Relaxed surfaces of VTiPb2O6 (Ima2)

Miller indices refer to the conventional cell with roughly a = 7.3 Å, b = 10.3 Å, c = 7.3 Å. A slab's termination, or an adsorbate's site, needn't be the most stable one. Unless it was free, the lattice is the bulk crystal's, which may come from another functional.

A (011) slab (24 O, 8 Pb, 4 Ti and 4 V atoms), relaxed in r2SCAN+U with the first 17 atoms held:
40
Lattice="7.1913 0 0 3.5956 6.2725 0 0 0 26.5865" pbc="T T F"
Ti 3.596 1.06 11.333
Ti 7.191 1.06 11.333
Pb 5.393 4.139 11.5
V 8.989 4.194 11.656
O 3.115 3.018 11.758
O 7.672 3.018 11.758
O 1.798 0.59 11.895
O 4.077 0.872 13.328
O 6.71 0.872 13.328
O 8.989 4.761 13.258
Pb 1.798 0.286 14.319
V 5.393 0.418 14.418
Pb 3.596 3.457 14.61
Pb 7.191 3.457 14.61
O 5.393 1.774 15.444
O 7.666 5.65 15.475
O 10.313 5.65 15.475
O 3.109 2.65 7.436
O 7.677 2.65 7.436
Pb 5.393 2.105 8.493
V 1.798 2.412 8.46
Pb 3.522 5.352 8.678
Pb 7.265 5.352 8.678
O 3.085 1.243 9.536
O 7.702 1.243 9.536
O 8.989 3.844 9.467
O 5.393 1.738 10.973
O 7.655 5.512 10.974
O 10.323 5.512 10.974
O 4.04 3.625 16.979
O 6.747 3.625 16.979
Ti 3.475 5.481 17.277
Ti 7.312 5.481 17.277
O 5.393 5.979 17.531
O 4.042 1.074 17.736
O 6.745 1.074 17.736
V 5.393 2.388 17.717
O 8.989 4.983 17.942
Pb 1.798 1.991 18.034
O 5.393 2.902 19.213

A (011) slab (24 O, 8 Pb, 4 Ti and 4 V atoms), relaxed in r2SCAN+U with the first 17 atoms held:
40
Lattice="7.1913 0 0 3.5956 6.2725 0 0 0 25.1692" pbc="T T F"
Pb 5.393 2.186 10.685
V 1.798 2.317 10.785
Pb 3.596 5.356 10.976
Pb 7.191 5.356 10.976
O 3.121 1.277 11.841
O 7.666 1.277 11.841
O 8.989 3.673 11.81
O 7.666 5.517 13.328
O 10.313 5.517 13.328
O 5.393 1.738 13.4
Ti 3.596 1.06 13.677
Ti 7.191 1.06 13.677
Pb 5.393 4.139 13.844
V 8.989 4.194 14
O 3.115 3.018 14.102
O 7.672 3.018 14.102
O 1.798 0.59 14.24
O 3.093 1.331 7.291
O 7.694 1.331 7.291
O 8.989 3.771 7.261
Pb 8.989 6.177 7.48
O 5.393 2.715 7.806
Ti 3.506 3.05 7.817
Ti 7.28 3.05 7.817
O 4.091 5.074 7.752
O 6.696 5.074 7.752
V 1.798 0.033 7.907
O 1.798 0.424 9.55
O 3.15 2.867 9.617
O 7.637 2.867 9.617
O 4.065 0.952 15.564
O 6.722 0.952 15.564
O 8.989 4.724 15.595
Pb 1.798 0.574 16.579
V 5.393 0.489 16.886
Pb 3.574 3.709 16.919
Pb 7.213 3.709 16.919
O 7.639 5.756 17.647
O 10.339 5.756 17.647
O 5.393 1.898 17.776

A (010) slab (36 O, 12 Pb, 6 Ti and 6 V atoms), relaxed in r2SCAN+U:
60
Lattice="7.1913 0 0 0 7.4068 0 0 0 29.5988" pbc="T T F"
Pb 1.929 5.161 6.949
O 4.003 6.631 7.067
O 6.88 6.684 7.28
V 5.385 7.088 7.873
O 5.342 1.356 8.267
O 0.153 4.197 8.373
O 3.474 4.22 8.424
O 1.818 6.168 8.984
O 5.361 6.144 9.498
Pb 0.013 2.239 9.567
Pb 3.509 2.225 9.557
Ti 0.139 5.525 9.608
Ti 3.432 5.537 9.73
O 3.171 4.335 11.039
O 0.384 4.379 10.99
O 3.136 7.136 11.021
O 0.448 7.169 10.966
O 1.767 1.982 11.588
V 1.728 0.338 12.002
Pb 5.27 0.33 12.194
Pb 5.39 3.805 12.427
V 1.782 4.022 12.481
O 1.771 5.669 12.915
O 0.482 0.585 13.503
O 3.144 0.592 13.512
O 0.45 3.422 13.47
O 3.095 3.429 13.496
O 5.381 2.055 14.038
Ti 3.581 1.891 14.794
Ti 7.178 1.892 14.78
Pb 3.56 5.958 14.801
Pb 7.154 5.959 14.776
O 1.786 2.056 15.535
O 4.078 0.585 16.072
O 6.74 0.592 16.063
O 4.047 3.421 16.106
O 6.691 3.429 16.08
O 5.367 5.668 16.66
Pb 1.795 3.806 17.147
V 5.378 4.021 17.094
Pb 1.675 0.329 17.381
V 5.325 0.336 17.574
O 5.363 1.981 17.988
O 6.767 4.335 18.537
O 3.979 4.379 18.586
O 6.732 7.136 18.554
O 4.043 7.168 18.608
Ti 7.027 5.535 19.847
Pb 3.609 2.24 20.007
Pb 7.104 2.224 20.016
Ti 3.734 5.526 19.966
O 1.765 6.143 20.077
O 5.413 6.169 20.59
O 3.749 4.198 21.203
O 7.065 4.218 21.152
O 1.746 1.356 21.306
V 1.789 7.088 21.7
O 3.285 6.685 22.294
O 0.408 6.631 22.506
Pb 5.518 5.162 22.626

A (001) slab (36 O, 12 Pb, 6 Ti and 6 V atoms), relaxed in r2SCAN+U with the first 20 atoms held:
60
Lattice="7.1913 0 0 0 10.1251 0 0 0 24.6679" pbc="T T F"
O 0.481 3.733 11.053
O 3.115 3.733 11.053
O 4.077 6.392 11.053
O 6.71 6.392 11.053
Pb 5.393 2.676 11.507
Pb 1.798 7.449 11.507
V 1.798 2.723 11.666
V 5.393 7.402 11.666
O 0.474 1.259 11.904
O 3.121 1.259 11.904
O 4.07 8.866 11.904
O 6.717 8.866 11.904
Ti 0 0 13.258
Ti 3.596 0 13.258
O 1.798 3.212 13.294
O 5.393 6.913 13.294
O 5.393 0.711 13.434
O 1.798 9.414 13.434
Pb 0 5.063 13.615
Pb 3.596 5.063 13.615
O 1.363 1.671 6.922
O 5.538 8.518 7.011
Pb 5.202 3.317 7.366
Pb 1.759 7.369 7.769
O 3.804 1.736 7.998
O 3.089 4.122 8.049
V 2.107 2.455 8.107
O 6.835 6.339 8.162
O 3.945 6.54 8.25
V 5.453 7.443 8.207
O 0.569 3.707 8.371
O 5.361 4.347 9.509
Ti 0.064 4.926 9.545
Ti 3.542 5.077 9.591
O 1.785 5.861 9.646
O 1.711 8.797 9.584
O 1.756 1.694 9.652
O 5.479 8.309 9.679
Pb 3.617 0.087 9.833
Pb 7.139 0.102 9.856
O 0.451 1.277 14.847
O 6.736 8.851 14.845
O 3.145 1.277 14.851
O 4.05 8.853 14.851
Pb 5.392 2.338 15.116
Pb 1.798 7.784 15.137
V 1.798 2.371 15.486
V 5.393 7.752 15.483
O 0.405 3.793 15.702
O 3.188 3.795 15.697
O 4.011 6.333 15.723
O 6.777 6.334 15.726
Pb 0.008 10.115 16.818
Pb 3.588 10.115 16.82
Ti 3.597 5.057 16.923
Ti 7.189 5.056 16.924
O 1.798 1.902 17.077
O 5.395 8.233 17.073
O 5.392 4.728 17.533
O 1.798 5.376 17.531

A (130) slab (48 O, 16 Pb, 8 Ti and 8 V atoms), relaxed in r2SCAN+U with the first 34 atoms held:
80
Lattice="7.4068 0 0 -3.7034 11.9158 0 0 0 27.9792" pbc="T T F"
O 0.441 7.474 11.463
O 3.294 7.51 11.524
O 1.972 5.184 11.932
V 3.906 9.131 11.879
Ti 1.795 3.255 12.053
Pb 5.855 3.255 12.053
O 1.972 1.326 12.173
V 0.203 9.294 12.226
O -0.409 10.916 12.581
O -3.263 10.952 12.642
O 1.831 9.502 12.669
O 0.441 3.361 13.394
Pb 3.748 5.897 13.45
O 3.294 3.384 13.461
Ti 1.795 0 13.58
Pb 5.855 0 13.58
Pb 0.044 6.019 13.711
O -0.409 8.531 13.7
O 4.144 8.555 13.767
O 0.441 0.964 14.519
O 5.534 2.414 14.492
O 3.294 1 14.579
V 3.906 2.621 14.934
O -1.732 10.59 14.987
Ti -1.909 8.661 15.108
Pb 2.152 8.661 15.108
O -1.732 6.731 15.228
V 0.203 2.784 15.282
O -0.409 4.406 15.636
O 1.831 2.992 15.724
O 4.144 4.442 15.697
O 4.144 8.767 16.449
O -0.409 8.79 16.516
Pb 0.044 11.302 16.505
O 0.025 4.361 7.35
Pb 1.112 6.715 7.397
O 0.271 8.849 7.869
O 0.183 1.913 8.227
O 2.409 3.465 8.275
O 2.257 11.034 8.38
V 0.599 3.473 8.597
Pb -1.597 9.451 9.006
Ti 1.633 9.517 9.036
O 5.342 3.678 9.09
O 2.35 7.759 9.055
V 3.727 3.917 9.365
O 0.636 5.719 9.413
O 3.521 5.547 9.747
Pb 7.196 0.31 9.836
Pb -1.435 6.423 10.37
O 0.339 9.913 10.351
O 3.222 9.81 10.454
O 0.553 3.236 10.6
Ti 1.898 6.547 10.56
Pb 3.486 0.482 10.668
O 3.418 3.041 10.829
O -1.866 8.922 11.416
Ti 5.515 5.32 16.53
O -0.419 2.053 16.732
Pb -3.521 11.497 16.725
O 4.048 1.998 16.819
Pb 2.041 5.37 16.804
O 4.266 6.323 17.69
O 1.887 7.955 17.801
O -0.276 6.406 17.907
O 5.786 4.09 18.037
V 0.025 8.156 18.013
Ti 5.31 2.242 18.159
Pb 2.188 2.251 18.243
V 3.629 8.053 18.383
O 5.873 0.441 18.532
O 3.631 9.91 18.849
O -1.615 8.278 18.952
O 0.436 9.783 19.007
O 4.103 2.42 19.433
Ti 2.035 10.762 19.533
Pb 5.518 5.804 19.584
O 3.457 7.429 19.876
Pb -1.692 10.274 19.938
O 2.155 11.008 21.152

A (011) slab (72 O, 24 Pb, 12 Ti and 12 V atoms), relaxed in r2SCAN+U with the first 51 atoms held:
120
Lattice="12.4781 0 0 6.1719 10.8448 0 0 0 25.1692" pbc="T T F"
Pb 8.87 2.629 10.685
Pb 15.086 6.244 10.685
Pb 8.825 9.859 10.685
V 5.827 0.708 10.785
V 12.044 4.323 10.785
V 5.783 7.938 10.785
Pb 12.018 0.792 10.976
Pb 2.648 2.599 10.976
Pb 5.756 4.407 10.976
Pb 8.864 6.214 10.976
Pb 11.973 8.022 10.976
Pb 15.081 9.829 10.976
O 4.16 0.942 11.841
O 6.448 2.273 11.841
O 12.726 3.151 11.81
O 10.377 4.557 11.841
O 12.665 5.888 11.841
O 6.464 6.766 11.81
O 16.593 8.172 11.841
O 6.404 9.503 11.841
O 12.681 10.381 11.81
O 12.508 0.892 13.328
O 2.318 2.223 13.328
O 6.247 4.507 13.328
O 8.535 5.838 13.328
O 12.463 8.122 13.328
O 14.752 9.452 13.328
O 8.644 3.016 13.4
O 14.861 6.631 13.4
O 8.6 10.246 13.4
Ti 3.641 0.891 13.677
Ti 6.749 2.699 13.677
Ti 9.858 4.506 13.677
Ti 12.966 6.314 13.677
Ti 16.074 8.121 13.677
Ti 6.705 9.929 13.677
Pb 9.852 0.94 13.844
Pb 3.59 4.555 13.844
Pb 9.807 8.17 13.844
V 12.988 2.7 14
V 6.726 6.315 14
V 12.943 9.93 14
O 7.318 0.764 14.102
O 11.258 3.055 14.102
O 13.535 4.379 14.102
O 4.996 6.67 14.102
O 7.273 7.994 14.102
O 11.213 10.285 14.102
O 4.959 2.201 14.24
O 11.176 5.816 14.24
O 17.393 9.431 14.24
O 12.772 3.183 7.219
O 6.511 6.799 7.219
O 12.728 10.413 7.219
O 4.257 0.998 7.306
O 6.483 2.324 7.341
O 10.474 4.615 7.308
O 12.702 5.94 7.338
O 16.691 8.23 7.311
O 6.438 9.556 7.34
Pb 1.382 0.81 7.447
Pb 7.596 4.42 7.443
Pb 13.816 8.031 7.441
Ti 7.69 0.94 7.827
O 11.496 0.893 7.779
O 9.131 2.28 7.751
Ti 10.996 2.726 7.839
O 2.98 3.215 7.832
O 5.233 4.506 7.776
Ti 13.906 4.557 7.826
O 15.347 5.895 7.753
Ti 4.737 6.339 7.84
O 9.196 6.832 7.831
O 11.45 8.121 7.772
Ti 7.645 8.173 7.827
O 9.085 9.51 7.757
Ti 10.953 9.954 7.839
O 15.415 10.447 7.832
V 4.623 2.58 7.925
V 10.839 6.199 7.924
V 17.058 9.813 7.926
O 7.293 0.917 9.618
O 4.868 2.281 9.576
O 11.162 3.13 9.619
O 13.507 4.535 9.616
O 11.085 5.905 9.575
O 4.906 6.748 9.618
O 7.25 8.156 9.619
O 17.304 9.521 9.58
O 11.115 10.357 9.619
O 13.266 2.253 15.579
O 7.035 3.111 15.62
O 9.463 4.329 15.619
O 7.006 5.828 15.573
O 13.278 6.74 15.637
O 13.214 9.441 15.587
O 3.292 0.739 15.697
O 15.719 7.932 15.652
O 6.991 10.387 15.742
O 3.579 4.3 16.163
Pb 5.078 2.542 16.634
Pb 10.943 6.058 16.567
Pb 16.928 9.624 16.594
Pb 10.557 2.69 16.67
V 1.991 0.361 16.756
Pb 7.846 7.782 16.825
Pb 7.888 0.494 16.904
Pb 4.454 6.249 16.925
Pb 11.053 9.535 16.863
V 7.795 4.289 17.011
V 14.013 7.743 16.969
Pb 13.987 3.866 17.112
O 8.596 5.761 17.634
O 14.829 9.34 17.616
O 6.274 4.386 17.75
O 8.785 9.925 17.723
O 1.755 1.67 17.841
O 8.607 3.011 17.847
O 12.533 7.988 17.812
O 14.827 6.537 17.854
